Relaxed point defects in ZnCd3Te4 (P-43m)

Each is one defect in a periodic cell, named by the atoms that it adds and removes. Nearby atoms may have rearranged, and its site needn't be the most stable one. Unless it was free, the lattice is the bulk crystal's, which may come from another functional.

One Te vacancy (Cd18Te23Zn6, charge +1, atomic moments summing to 0.5 μB), relaxed in r2SCAN+rVV10:
47
Lattice="6.4064 -6.4064 6.4064 6.4064 -6.4064 -6.4064 6.4064 12.8129 0" pbc="T T T"
Te 11.252 4.814 -4.849
Cd 9.539 6.395 -3.273
Cd 9.657 0.048 -3.229
Cd 12.819 3.147 -3.192
Cd 6.411 3.215 -3.199
Cd 5.967 -2.758 -2.765
Cd 10.469 -7.35 -2.38
Te 4.876 1.481 -1.576
Te 14.208 4.952 -1.584
Te 11.259 7.848 -1.576
Te 11.261 -11.227 -1.543
Te 11.308 -4.811 -1.503
Te 8.054 -1.489 -1.516
Te 14.337 -1.512 -1.517
Te 11.285 1.524 -1.505
Te 7.943 4.88 -1.535
Cd 3.599 3.615 -0.422
Cd 15.88 3.245 -0.084
Zn 12.845 -6.3 0.034
Cd 15.986 -3.221 -0.028
Zn 6.502 0.044 -0.014
Zn 12.79 -0.022 0.024
Cd 9.631 3.231 -0.015
Zn 6.445 6.437 -0.005
Cd 9.606 9.54 -0.046
Cd 9.623 -3.225 0.051
Zn 12.777 6.397 0.071
Te 4.822 -1.458 1.334
Te 11.254 -7.942 1.446
Te 7.881 -4.83 1.531
Te 14.325 1.537 1.501
Te 7.974 1.568 1.528
Te 7.95 7.955 1.53
Te 14.376 -4.848 1.573
Te 11.266 -1.53 1.566
Te 4.956 4.912 1.576
Te 11.246 4.88 1.577
Cd 9.575 -6.377 3.099
Cd 6.3 -3.116 3.097
Cd 9.595 0.015 3.211
Cd 6.464 3.186 3.218
Cd 12.795 3.166 3.174
Cd 9.579 6.427 3.218
Te 7.979 -7.975 4.804
Te 7.864 -1.516 4.858
Te 11.28 1.528 4.882
Zn 12.365 5.946 5.945

One Te vacancy (Cd18Te23Zn6, charge -3, atomic moments summing to 0.5 μB), relaxed in r2SCAN+rVV10:
47
Lattice="6.4064 -6.4064 6.4064 6.4064 -6.4064 -6.4064 6.4064 12.8129 0" pbc="T T T"
Zn 6.297 -6.181 -6.065
Te 11.141 4.786 -4.83
Cd 6.728 -4.159 -4.488
Cd 9.46 -5.823 -3.807
Cd 12.776 -3.218 -3.159
Cd 12.875 3.289 -3.177
Cd 9.601 -0.072 -3.105
Cd 6.319 3.143 -3.098
Cd 9.645 6.477 -3.125
Te 8.043 -7.687 -1.74
Te 5.056 -4.697 -1.749
Te 7.837 -1.691 -1.674
Te 17.598 1.555 -1.561
Te 11.282 -4.971 -1.535
Te 14.362 -1.512 -1.524
Te 11.325 1.562 -1.511
Te 7.928 4.893 -1.505
Te 1.456 -1.365 -1.364
Te 4.762 1.577 -1.349
Cd 9.595 -9.402 -0.103
Zn 6.424 -6.295 -0.134
Cd 9.608 -3.183 -0.09
Cd 3.352 -3.111 -0.114
Zn 6.453 -0.099 -0.093
Zn 12.767 -6.547 0.03
Cd 15.918 -3.298 0.047
Zn 6.385 6.453 0.036
Zn 12.847 0.035 0.072
Cd 9.615 3.203 0.05
Cd 2.959 2.78 0.819
Te 7.98 -4.872 1.546
Te 14.391 1.638 1.54
Te 4.885 4.895 1.546
Te 11.333 4.935 1.487
Te 7.983 8.043 1.456
Te 14.273 -4.944 1.617
Te 4.916 -1.49 1.592
Te 11.279 -1.541 1.561
Te 7.942 1.495 1.556
Te 11.35 -8.081 1.66
Cd 9.588 6.45 3.134
Cd 9.665 -6.436 3.24
Cd 6.449 -3.182 3.253
Cd 9.513 -0.122 3.302
Cd 12.87 3.317 3.276
Te 11.254 1.551 4.841
Te 8.053 -1.738 5.103

One interstitial Te atom (Cd18Te25Zn6, charge -2), loosely relaxed in r2SCAN+rVV10:
49
Lattice="6.4064 -6.4064 6.4064 6.4064 -6.4064 -6.4064 6.4064 12.8129 0" pbc="T T T"
Te 7.576 -5.225 -5.195
Te 11.181 4.693 -4.978
Te 8.038 1.401 -4.663
Te 9.638 -3.229 -3.306
Cd 9.788 6.442 -3.29
Cd 6.395 3.183 -3.197
Cd 12.813 3.209 -3.205
Cd 9.488 -6.153 -3.119
Cd 6.703 -3.293 -3.125
Cd 12.529 -3.139 -3.115
Cd 9.748 -0.252 -3.12
Te 8.05 4.931 -1.692
Te 7.921 -7.908 -1.505
Te 4.948 -4.833 -1.516
Te 14.263 -1.571 -1.516
Te 11.297 1.514 -1.502
Te 4.798 1.631 -1.459
Te 7.716 -1.264 -1.173
Te 11.524 -5.169 -1.138
Zn 6.625 6.693 -0.299
Cd 9.624 -3.212 -0.158
Cd 9.691 -9.57 -0.047
Cd 15.865 -3.381 -0.031
Cd 3.348 -3.025 -0.029
Zn 12.82 -0.004 0.049
Cd 9.523 3.172 -0.045
Zn 6.392 -6.392 0.05
Cd 3.21 3.215 0.247
Zn 12.982 -6.656 0.299
Zn 6.248 0.228 0.264
Te 5.23 5.248 1.219
Te 8.028 8.125 1.428
Te 7.962 -4.847 1.527
Te 11.257 -1.551 1.53
Te 14.439 1.522 1.474
Te 11.185 4.891 1.474
Te 11.335 -8.128 1.73
Te 4.783 -1.399 1.733
Te 7.877 1.705 1.709
Cd 12.818 3.213 2.989
Cd 9.416 6.368 3.109
Cd 9.667 -6.37 3.192
Cd 6.411 -3.188 3.212
Cd 9.544 -0.036 3.196
Te 11.263 1.645 4.689
Te 14.355 4.78 4.705
Te 11.15 7.884 4.708
Te 8.012 -1.634 4.947
Zn 12.576 6.14 6.116

One interstitial Te atom (Cd18Te25Zn6, charge -1, atomic moments summing to 0.6 μB), relaxed in r2SCAN+rVV10:
49
Lattice="6.4064 -6.4064 6.4064 6.4064 -6.4064 -6.4064 6.4064 12.8129 0" pbc="T T T"
Te 7.66 -5.098 -5.103
Te 11.157 4.737 -4.918
Te 7.991 1.402 -4.705
Te 10.103 -3.283 -3.435
Cd 9.692 6.451 -3.267
Cd 9.794 -0.163 -3.188
Cd 6.396 3.179 -3.2
Cd 12.805 3.233 -3.186
Cd 9.591 -6.201 -3.145
Cd 6.619 -3.354 -3.122
Cd 12.832 -3.299 -3.055
Te 7.976 4.939 -1.651
Te 7.919 -7.861 -1.535
Te 4.863 -4.847 -1.495
Te 14.28 -1.515 -1.495
Te 4.837 1.564 -1.494
Te 11.275 1.557 -1.491
Te 7.844 -1.438 -1.369
Te 11.494 -5.216 -1.088
Zn 6.53 6.793 -0.412
Cd 9.669 -3.268 -0.082
Cd 9.608 -9.557 -0.048
Cd 15.855 -3.328 -0.001
Cd 3.265 -3.048 -0.015
Cd 9.525 3.224 -0.028
Zn 12.776 6.437 0.027
Zn 6.298 0.032 0.095
Zn 12.765 0.02 0.06
Cd 3.319 3.252 0.146
Zn 12.918 -6.759 0.384
Te 5.254 5.304 1.244
Te 7.942 8.095 1.427
Te 7.926 -4.846 1.533
Te 14.371 1.549 1.495
Te 11.187 4.92 1.48
Te 11.248 -1.556 1.551
Te 7.895 1.563 1.561
Te 4.827 -1.461 1.678
Te 11.237 -8.168 1.781
Cd 12.839 3.302 3.033
Cd 9.43 6.404 3.104
Cd 9.592 -6.368 3.209
Cd 6.405 -3.209 3.249
Cd 9.524 -0.055 3.2
Te 11.177 1.722 4.634
Te 14.293 4.875 4.816
Te 11.127 7.916 4.757
Te 7.985 -1.622 4.972
Zn 12.537 6.267 6.269

One interstitial Te atom (Cd18Te25Zn6, charge -3, atomic moments summing to 0.5 μB), loosely relaxed in r2SCAN+rVV10:
49
Lattice="6.4064 -6.4064 6.4064 6.4064 -6.4064 -6.4064 6.4064 12.8129 0" pbc="T T T"
Te 7.566 -5.23 -5.266
Te 11.18 4.678 -4.994
Te 8.058 1.385 -4.64
Te 9.633 -3.23 -3.328
Cd 9.812 6.439 -3.307
Cd 6.414 3.18 -3.19
Cd 12.818 3.201 -3.196
Cd 9.458 -6.125 -3.139
Cd 6.751 -3.309 -3.11
Cd 12.485 -3.143 -3.084
Cd 9.778 -0.293 -3.131
Te 8.072 4.937 -1.699
Te 7.921 -7.892 -1.496
Te 4.954 -4.835 -1.524
Te 14.254 -1.564 -1.528
Te 11.29 1.503 -1.497
Te 4.815 1.612 -1.459
Te 11.487 -5.185 -1.083
Te 7.738 -1.245 -1.125
Zn 6.637 6.716 -0.328
Cd 9.617 -3.207 -0.14
Cd 9.688 -9.556 -0.038
Cd 15.835 -3.382 -0.037
Cd 3.377 -3.014 -0.037
Zn 12.814 -0.011 0.044
Cd 9.527 3.164 -0.034
Zn 6.396 -6.379 0.052
Cd 3.214 3.219 0.224
Zn 12.963 -6.654 0.34
Zn 6.265 0.235 0.297
Te 5.253 5.248 1.163
Te 8.034 8.142 1.399
Te 11.264 -1.549 1.546
Te 14.436 1.512 1.47
Te 11.188 4.903 1.474
Te 7.959 -4.848 1.551
Te 7.867 1.747 1.741
Te 11.344 -8.167 1.761
Te 4.779 -1.386 1.755
Cd 12.817 3.21 2.968
Cd 9.388 6.372 3.086
Cd 9.68 -6.387 3.186
Cd 6.4 -3.189 3.23
Cd 9.532 -0.023 3.182
Te 11.25 1.661 4.673
Te 14.36 4.761 4.688
Te 11.124 7.876 4.704
Te 7.995 -1.606 4.956
Zn 12.56 6.112 6.091

Te in place of one Zn atom (Cd18Te25Zn5, charge +1, atomic moments summing to 0.6 μB), relaxed in r2SCAN+rVV10:
48
Lattice="6.4064 -6.4064 6.4064 6.4064 -6.4064 -6.4064 6.4064 12.8129 0" pbc="T T T"
Te 8.209 -4.636 -4.661
Te 11.073 4.563 -4.656
Cd 9.615 -0.021 -3.179
Cd 6.426 3.192 -3.221
Cd 9.726 -6.493 -3.127
Cd 6.383 -3.105 -3.119
Cd 12.927 3.055 -3.121
Cd 9.531 6.383 -3.124
Te 4.879 1.524 -1.576
Te 14.294 4.922 -1.553
Te 11.281 7.926 -1.569
Te 11.32 -4.864 -1.513
Te 7.948 -1.493 -1.477
Te 14.352 -1.548 -1.53
Te 11.285 1.488 -1.504
Te 7.903 4.831 -1.484
Cd 15.941 -3.349 -0.11
Cd 3.319 3.3 -0.117
Zn 6.374 -6.375 0.012
Zn 12.817 -6.41 0.017
Cd 3.22 -3.205 -0.048
Cd 9.625 -3.203 -0.018
Zn 12.812 -0.036 0.012
Zn 6.414 0.071 -0.001
Cd 9.626 3.183 -0.009
Cd 15.93 3.274 0.002
Zn 6.381 6.388 0.013
Te 18.827 0.384 0.352
Te 11.286 -7.969 1.503
Te 7.971 -4.89 1.5
Te 11.292 -1.562 1.532
Te 4.877 -1.51 1.467
Te 7.956 1.545 1.542
Te 14.388 1.485 1.501
Te 11.323 4.826 1.512
Te 7.957 7.928 1.467
Te 14.345 -4.926 1.557
Te 4.888 4.883 1.569
Cd 6.534 -3.098 3.063
Cd 9.54 6.274 3.078
Cd 9.627 -6.425 3.17
Cd 9.626 -0.012 3.168
Cd 12.857 3.148 3.171
Cd 6.424 3.193 3.199
Te 4.647 -4.626 4.547
Te 11.31 1.495 4.836
Te 14.373 4.839 4.812
Te 7.945 -1.506 4.863

Cd in place of one Te atom (Cd19Te23Zn6, charge +2), relaxed in r2SCAN+rVV10:
48
Lattice="6.4064 -6.4064 6.4064 6.4064 -6.4064 -6.4064 6.4064 12.8129 0" pbc="T T T"
Te 11.239 4.836 -4.834
Cd 7.375 -5.445 -4.426
Cd 9.619 0.039 -3.188
Cd 12.809 3.124 -3.21
Cd 6.392 3.183 -3.181
Cd 9.519 6.396 -3.207
Cd 9.803 -6.559 -3.025
Cd 6.279 -3.035 -3.045
Te 11.255 -11.227 -1.535
Te 11.304 -4.821 -1.508
Te 1.569 -1.547 -1.542
Te 7.98 -1.506 -1.501
Te 14.335 -1.51 -1.501
Te 4.849 1.47 -1.512
Te 11.279 1.532 -1.499
Te 7.921 4.843 -1.511
Te 14.292 4.88 -1.548
Te 11.258 7.903 -1.548
Cd 3.457 3.458 -0.218
Zn 12.823 -6.367 0.027
Cd 15.951 -3.256 -0.044
Cd 9.625 -3.186 0.038
Zn 6.454 0.039 0.032
Zn 12.783 -0.018 0.037
Cd 9.632 3.225 0.009
Cd 15.958 3.194 0.02
Zn 6.429 6.412 0
Zn 12.783 6.41 0.041
Cd 9.604 9.591 0.024
Te 11.279 -7.957 1.496
Te 7.941 -4.874 1.507
Te 4.878 -1.528 1.504
Te 14.309 1.543 1.543
Te 7.96 7.927 1.535
Te 14.337 -4.879 1.57
Te 11.273 -1.544 1.581
Te 7.977 1.535 1.554
Te 4.912 4.903 1.608
Te 11.286 4.881 1.57
Cd 9.595 -6.397 3.155
Cd 6.424 -3.224 3.164
Cd 9.601 -0.015 3.234
Cd 6.473 3.198 3.207
Cd 12.779 3.18 3.224
Cd 9.595 6.386 3.217
Te 7.875 -1.555 4.902
Te 11.275 1.515 4.905
Zn 12.502 6.105 6.092

Cd in place of one Te atom (Cd19Te23Zn6, charge +4), relaxed in r2SCAN+rVV10:
48
Lattice="6.4064 -6.4064 6.4064 6.4064 -6.4064 -6.4064 6.4064 12.8129 0" pbc="T T T"
Te 11.191 4.777 -4.971
Cd 12.856 2.983 -3.26
Cd 9.37 6.418 -3.264
Cd 9.664 0.049 -3.231
Cd 12.611 6.229 -3.105
Cd 10.135 -6.74 -2.821
Cd 6.05 -2.695 -2.819
Te 14.377 -1.467 -1.561
Te 7.997 -7.982 -1.509
Te 11.409 -4.752 -1.489
Te 8.043 -1.427 -1.482
Te 4.889 1.501 -1.533
Te 11.283 1.548 -1.523
Te 7.926 4.846 -1.531
Te 11.198 7.992 -1.499
Cd 15.771 -3.445 -0.256
Cd 3.579 3.582 -0.34
Zn 6.418 6.42 -0.053
Zn 12.902 -6.326 0.019
Cd 9.669 -3.151 -0.007
Zn 12.773 -0.043 -0.048
Zn 6.531 0.14 0.019
Cd 9.634 3.232 -0.03
Zn 6.437 -6.359 0.134
Cd 3.029 -2.976 0.187
Cd 16.172 3 0.17
Te 11.275 -7.878 1.442
Te 8.002 -4.808 1.47
Te 4.98 -1.499 1.455
Te 11.298 -1.514 1.537
Te 8.028 1.595 1.549
Te 14.255 1.555 1.46
Te 11.296 4.888 1.499
Te 8.008 7.892 1.457
Te 14.348 -4.865 1.606
Te 4.958 4.952 1.575
Cd 9.634 -6.301 3.122
Cd 6.527 -3.169 3.134
Cd 12.782 -3.182 3.196
Cd 9.642 0.012 3.183
Cd 6.506 3.25 3.154
Cd 12.787 3.213 3.156
Cd 9.643 6.397 3.158
Te 8.001 -7.924 4.745
Te 4.901 -4.796 4.758
Te 11.325 1.545 4.84
Te 7.925 -1.49 4.866
Zn 12.405 5.998 5.876

Cd in place of one Te atom (Cd19Te23Zn6, charge -4), relaxed in r2SCAN+rVV10:
48
Lattice="6.4064 -6.4064 6.4064 6.4064 -6.4064 -6.4064 6.4064 12.8129 0" pbc="T T T"
Te 11.225 4.814 -4.878
Cd 6.938 -5.767 -4.168
Cd 7.059 -3 -3.84
Cd 9.675 -5.865 -3.743
Cd 12.716 -3.103 -3.217
Cd 9.678 -0.091 -3.193
Cd 6.369 3.108 -3.123
Cd 12.79 3.302 -3.101
Cd 9.699 6.33 -3.078
Te 4.965 -4.79 -1.579
Te 7.976 11.183 -1.582
Te 8.047 -7.889 -1.531
Te 11.303 -4.867 -1.529
Te 7.933 -1.502 -1.481
Te 14.362 -1.55 -1.523
Te 11.288 1.513 -1.479
Te 7.885 4.877 -1.472
Te 4.758 1.65 -1.391
Zn 12.785 -6.476 -0.065
Zn 6.413 -6.409 -0.07
Cd 3.269 -3.25 0.022
Cd 9.583 -3.245 0.003
Zn 6.348 0.03 -0.049
Zn 12.817 -0.048 0.041
Cd 9.573 3.188 0.032
Cd 15.98 3.19 0.026
Cd 15.961 -3.294 0.1
Zn 6.296 6.398 0.102
Cd 2.489 2.431 0.681
Te 4.731 4.761 1.408
Te 11.217 -7.898 1.529
Te 4.933 -1.548 1.545
Te 11.275 4.866 1.537
Te 14.295 -4.974 1.597
Te 7.916 -4.89 1.589
Te 11.27 -1.567 1.579
Te 14.386 1.424 1.582
Te 7.887 1.555 1.573
Te 7.852 7.992 1.552
Cd 9.505 -0.052 3.235
Cd 12.836 3.157 3.172
Cd 9.564 6.452 3.158
Cd 9.667 -6.381 3.274
Cd 6.436 -3.13 3.28
Te 11.237 1.525 4.848
Te 11.218 7.947 4.819
Te 8.047 -1.616 5.005
Zn 7.172 -5.675 6.017

Cd in place of one Te atom (Cd19Te23Zn6, charge -3, atomic moments summing to 0.5 μB), relaxed in r2SCAN+rVV10:
48
Lattice="6.4064 -6.4064 6.4064 6.4064 -6.4064 -6.4064 6.4064 12.8129 0" pbc="T T T"
Cd 9.22 -3.578 -5.395
Te 11.101 4.659 -4.898
Cd 7.284 -5.402 -4.52
Cd 9.797 -5.934 -3.674
Cd 6.932 -2.862 -3.682
Cd 12.789 -3.126 -3.177
Cd 9.714 0.023 -3.154
Cd 12.87 3.304 -3.163
Cd 6.314 3.075 -3.091
Cd 9.722 6.391 -3.142
Te 8.097 -7.818 -1.653
Te 5.047 -4.755 -1.699
Te 17.62 1.504 -1.565
Te 11.354 -4.867 -1.497
Te 14.38 -1.516 -1.516
Te 11.352 1.582 -1.467
Te 7.925 4.864 -1.541
Te 7.987 -1.414 -1.446
Te 4.676 1.666 -1.309
Zn 6.438 -6.398 -0.147
Cd 3.31 -3.265 -0.07
Zn 12.771 -6.543 -0.038
Cd 15.857 -3.402 0.014
Cd 9.599 -3.238 -0.008
Zn 6.328 0.053 -0.021
Cd 9.574 3.196 0.038
Cd 15.943 3.22 -0.037
Zn 6.38 6.425 -0.009
Zn 12.809 -0.046 0.057
Te 7.91 -4.887 1.536
Te 4.958 -1.603 1.532
Te 4.869 4.891 1.506
Te 11.297 4.902 1.482
Te 7.905 7.996 1.486
Te 11.129 -7.877 1.553
Te 14.246 -5.014 1.614
Te 11.27 -1.58 1.588
Te 7.907 1.542 1.587
Te 14.383 1.459 1.557
Cd 12.806 3.165 3.136
Cd 9.576 6.453 3.125
Cd 9.597 -6.318 3.305
Cd 6.456 -3.194 3.283
Cd 9.469 -0.133 3.263
Te 11.225 1.498 4.807
Te 14.324 4.78 4.829
Te 8.038 -1.72 5.069
Zn 12.695 6.248 6.36

Zn in place of one Te atom (Cd18Te23Zn7, charge +2), loosely relaxed in r2SCAN+rVV10:
48
Lattice="6.4064 -6.4064 6.4064 6.4064 -6.4064 -6.4064 6.4064 12.8129 0" pbc="T T T"
Te 11.237 4.846 -4.818
Zn 7.17 -5.584 -4.286
Cd 9.594 0.019 -3.183
Cd 12.802 3.097 -3.214
Cd 6.389 3.176 -3.192
Cd 9.498 6.411 -3.207
Cd 9.769 -6.536 -3.054
Cd 6.332 -3.126 -3.126
Te 14.268 4.9 -1.578
Te 11.261 7.903 -1.556
Te 11.272 -11.22 -1.516
Te 11.293 -4.827 -1.519
Te 7.953 -1.55 -1.527
Te 1.552 -1.513 -1.514
Te 14.329 -1.506 -1.505
Te 4.851 1.466 -1.509
Te 11.26 1.522 -1.501
Te 7.907 4.848 -1.516
Cd 3.463 3.463 -0.226
Cd 15.954 -3.244 -0.053
Zn 12.818 -6.374 0.023
Cd 9.626 -3.178 0.026
Zn 6.455 0.02 0.026
Zn 12.779 -0.005 0.039
Cd 9.63 3.24 0.001
Cd 15.956 3.223 -0.001
Zn 6.426 6.422 0.004
Zn 12.791 6.421 0.041
Cd 9.601 9.61 0.012
Te 11.288 -7.965 1.504
Te 7.956 -4.875 1.508
Te 4.87 -1.52 1.51
Te 7.974 1.536 1.536
Te 14.311 1.569 1.531
Te 7.983 7.925 1.537
Te 14.34 -4.88 1.559
Te 11.27 -1.54 1.577
Te 4.911 4.904 1.612
Te 11.289 4.889 1.564
Cd 9.6 -6.41 3.164
Cd 6.427 -3.229 3.159
Cd 9.6 -0.002 3.223
Cd 6.472 3.189 3.203
Cd 12.785 3.2 3.233
Cd 9.613 6.385 3.235
Te 7.88 -1.552 4.891
Te 11.276 1.522 4.902
Zn 12.561 6.187 6.195

Zn in place of one Te atom (Cd18Te23Zn7, charge +4), relaxed in r2SCAN+rVV10:
48
Lattice="6.4064 -6.4064 6.4064 6.4064 -6.4064 -6.4064 6.4064 12.8129 0" pbc="T T T"
Te 11.255 4.848 -4.892
Cd 12.87 2.959 -3.263
Cd 9.335 6.439 -3.279
Cd 9.657 0.052 -3.239
Cd 10.105 -6.693 -2.911
Cd 6.086 -2.74 -2.902
Zn 12.381 6.004 -2.878
Te 7.949 -7.908 -1.59
Te 11.254 7.941 -1.569
Te 11.399 -4.761 -1.504
Te 8.037 -1.451 -1.511
Te 14.391 -1.465 -1.537
Te 4.888 1.497 -1.533
Te 11.273 1.551 -1.529
Te 7.919 4.851 -1.537
Cd 3.58 3.58 -0.334
Cd 15.809 -3.397 -0.181
Zn 12.904 -6.329 0.001
Cd 9.67 -3.151 -0.016
Zn 12.762 -0.039 -0.048
Zn 6.539 0.12 -0.006
Cd 9.624 3.233 -0.032
Zn 6.408 6.414 -0.049
Zn 6.441 -6.353 0.146
Cd 16.105 3.045 0.12
Cd 3.043 -3.023 0.15
Te 11.259 -7.879 1.413
Te 4.983 -1.522 1.423
Te 8.006 -4.806 1.477
Te 11.289 -1.511 1.538
Te 8.021 1.585 1.541
Te 14.228 1.583 1.455
Te 11.293 4.887 1.495
Te 8.019 7.872 1.458
Te 14.335 -4.865 1.603
Te 4.964 4.944 1.588
Cd 9.644 -6.31 3.119
Cd 6.522 -3.167 3.135
Cd 12.773 -3.183 3.196
Cd 9.65 0.033 3.191
Cd 6.528 3.249 3.169
Cd 12.777 3.238 3.182
Cd 9.659 6.389 3.174
Te 8.003 -7.905 4.763
Te 4.895 -4.78 4.772
Te 7.933 -1.49 4.857
Te 11.319 1.569 4.867
Zn 12.456 6.07 5.942

Zn in place of one Te atom (Cd18Te23Zn7, charge -4), loosely relaxed in r2SCAN+rVV10:
48
Lattice="6.4064 -6.4064 6.4064 6.4064 -6.4064 -6.4064 6.4064 12.8129 0" pbc="T T T"
Te 11.316 4.921 -4.924
Zn 7.099 -5.681 -4.245
Cd 6.914 -3.184 -3.654
Cd 9.571 -5.949 -3.617
Cd 12.712 -3.108 -3.226
Cd 9.678 -0.073 -3.23
Cd 6.347 3.105 -3.126
Cd 12.8 3.343 -3.133
Cd 9.724 6.352 -3.111
Te 4.947 -4.783 -1.552
Te 8.05 -7.902 -1.5
Te 11.306 -4.875 -1.529
Te 14.362 -1.551 -1.529
Te 7.931 -1.483 -1.51
Te 11.289 1.538 -1.514
Te 7.902 4.88 -1.509
Te 4.729 1.661 -1.379
Zn 12.814 -6.489 -0.072
Zn 6.409 -6.409 -0.055
Zn 6.337 0.036 -0.058
Cd 3.244 -3.233 0.023
Cd 9.585 -3.221 -0.021
Zn 12.813 -0.032 0.012
Cd 9.568 3.186 0.018
Cd 16.006 3.186 0.037
Cd 16.01 -3.225 0.144
Zn 6.297 6.377 0.078
Cd 2.379 2.364 0.722
Te 4.719 4.744 1.39
Te 11.269 -7.921 1.54
Te 4.905 -1.518 1.544
Te 11.263 4.862 1.536
Te 7.84 7.989 1.545
Te 7.926 -4.876 1.569
Te 14.301 -4.939 1.573
Te 11.267 -1.549 1.567
Te 14.377 1.434 1.575
Te 7.89 1.554 1.569
Cd 9.697 -6.364 3.229
Cd 6.437 -3.108 3.239
Cd 9.501 -0.052 3.247
Cd 12.828 3.158 3.178
Cd 9.56 6.458 3.16
Te 14.397 4.802 4.789
Te 11.236 7.963 4.799
Te 11.227 1.536 4.86
Te 8.058 -1.65 5.005
Zn 6.995 -5.859 6.165

Zn in place of one Te atom (Cd18Te23Zn7, charge +1, atomic moments summing to 0.5 μB), loosely relaxed in r2SCAN+rVV10:
48
Lattice="6.4064 -6.4064 6.4064 6.4064 -6.4064 -6.4064 6.4064 12.8129 0" pbc="T T T"
Zn 7.595 -5.123 -4.866
Te 11.235 4.844 -4.865
Te 11.257 -1.506 -4.776
Cd 6.721 -3.309 -3.202
Cd 12.82 -3.226 -3.18
Cd 6.378 3.165 -3.154
Cd 12.777 3.159 -3.232
Cd 9.589 6.413 -3.195
Cd 9.557 0.041 -3.135
Cd 9.656 -6.446 -3.043
Te 4.919 -4.851 -1.582
Te 11.253 -4.828 -1.466
Te 7.907 -1.482 -1.453
Te 14.309 -1.538 -1.506
Te 4.779 1.475 -1.491
Te 11.276 1.534 -1.496
Te 17.698 1.508 -1.478
Te 7.907 4.874 -1.517
Te 14.272 4.89 -1.541
Cd 3.368 3.454 -0.193
Cd 9.616 9.586 -0.053
Cd 9.608 -9.586 -0.007
Cd 15.959 -3.233 -0.001
Zn 12.79 -0.015 0.045
Cd 9.607 3.23 -0.004
Zn 6.411 6.417 0.045
Zn 12.754 6.43 0.027
Zn 12.742 -6.437 0.078
Cd 9.571 -3.151 0.052
Zn 6.375 0.031 0.074
Te 7.931 -4.883 1.533
Te 4.776 -1.495 1.549
Te 14.347 1.539 1.517
Te 7.975 7.946 1.546
Te 11.349 -8.067 1.614
Te 14.299 -4.893 1.562
Te 11.266 -1.545 1.598
Te 7.942 1.545 1.555
Te 11.257 4.879 1.567
Cd 9.593 -6.484 3.145
Cd 6.322 -3.265 3.16
Cd 9.557 -0.025 3.238
Cd 12.745 3.12 3.179
Cd 9.596 6.394 3.249
Te 14.34 4.783 4.795
Te 7.805 -1.568 4.886
Te 11.239 1.492 4.914
Zn 12.82 6.242 6.316

Zn in place of one Te atom (Cd18Te23Zn7, charge +3, atomic moments summing to 0.5 μB), relaxed in r2SCAN+rVV10:
48
Lattice="6.4064 -6.4064 6.4064 6.4064 -6.4064 -6.4064 6.4064 12.8129 0" pbc="T T T"
Te 11.296 4.908 -4.839
Zn 6.571 -6.166 -3.423
Cd 9.623 0.033 -3.215
Cd 12.817 3.052 -3.243
Cd 9.428 6.421 -3.242
Cd 6.178 -2.95 -2.969
Cd 9.967 -6.657 -2.922
Te 14.278 4.893 -1.58
Te 11.357 -4.795 -1.488
Te 7.995 -1.503 -1.517
Te 14.374 -1.493 -1.521
Te 4.887 1.484 -1.541
Te 11.266 1.534 -1.525
Te 7.913 4.852 -1.533
Te 11.225 7.885 -1.533
Cd 3.571 3.564 -0.337
Cd 15.933 -3.276 -0.071
Zn 12.872 -6.353 0.031
Cd 9.644 -3.166 0.017
Zn 12.774 -0.03 -0.025
Zn 6.496 0.067 0.012
Cd 16.012 3.145 0.048
Cd 9.617 3.224 -0.026
Zn 6.417 6.415 -0.023
Zn 12.8 6.417 0.099
Cd 9.532 9.676 0.065
Te 11.285 -7.941 1.464
Te 7.967 -4.851 1.484
Te 4.916 -1.517 1.463
Te 7.991 1.564 1.536
Te 14.271 1.558 1.481
Te 11.271 4.869 1.532
Te 7.975 7.907 1.494
Te 14.356 -4.858 1.576
Te 11.279 -1.515 1.554
Te 4.945 4.926 1.598
Cd 9.631 -6.357 3.125
Cd 6.476 -3.186 3.135
Cd 12.793 -3.198 3.192
Cd 9.626 0.032 3.207
Cd 6.5 3.217 3.195
Cd 12.784 3.201 3.191
Cd 9.618 6.397 3.186
Te 7.991 -7.932 4.795
Te 4.861 -4.786 4.801
Te 7.909 -1.507 4.864
Te 11.298 1.554 4.891
Zn 12.467 6.087 5.97

Zn in place of one Te atom (Cd18Te23Zn7, charge -3, atomic moments summing to 0.5 μB), relaxed in r2SCAN+rVV10:
48
Lattice="6.4064 -6.4064 6.4064 6.4064 -6.4064 -6.4064 6.4064 12.8129 0" pbc="T T T"
Zn 12.785 6.302 -6.347
Cd 9.251 -3.535 -5.466
Te 11.154 4.706 -4.874
Zn 7.438 -5.231 -4.749
Cd 9.628 -6.001 -3.709
Cd 6.813 -3.063 -3.627
Cd 12.774 -3.162 -3.164
Cd 9.666 0.013 -3.159
Cd 6.314 3.081 -3.104
Cd 12.863 3.282 -3.14
Cd 9.701 6.401 -3.149
Te 5.008 -4.775 -1.655
Te 8.067 -7.819 -1.634
Te 11.286 -4.909 -1.548
Te 7.939 -1.466 -1.497
Te 14.369 -1.531 -1.518
Te 17.638 1.493 -1.53
Te 11.323 1.562 -1.469
Te 7.919 4.866 -1.539
Te 4.696 1.653 -1.324
Zn 6.425 -6.4 -0.107
Zn 12.759 -6.507 -0.047
Cd 15.911 -3.35 0.023
Cd 3.301 -3.243 -0.049
Cd 9.585 -3.243 -0.035
Zn 6.331 0.021 -0.028
Cd 9.574 3.202 0.044
Cd 15.973 3.242 -0.042
Zn 6.383 6.424 -0.003
Zn 12.804 -0.051 0.055
Te 14.381 1.476 1.538
Te 4.871 4.894 1.527
Te 11.288 4.894 1.509
Te 7.91 7.991 1.501
Te 11.158 -7.874 1.563
Te 14.26 -4.974 1.587
Te 7.909 -4.879 1.551
Te 4.947 -1.594 1.554
Te 11.253 -1.586 1.575
Te 7.903 1.532 1.575
Cd 12.823 3.168 3.153
Cd 9.584 6.463 3.156
Cd 9.595 -6.333 3.305
Cd 6.44 -3.2 3.302
Cd 9.473 -0.125 3.26
Te 11.232 1.498 4.813
Te 14.324 4.791 4.851
Te 8.027 -1.695 5.067
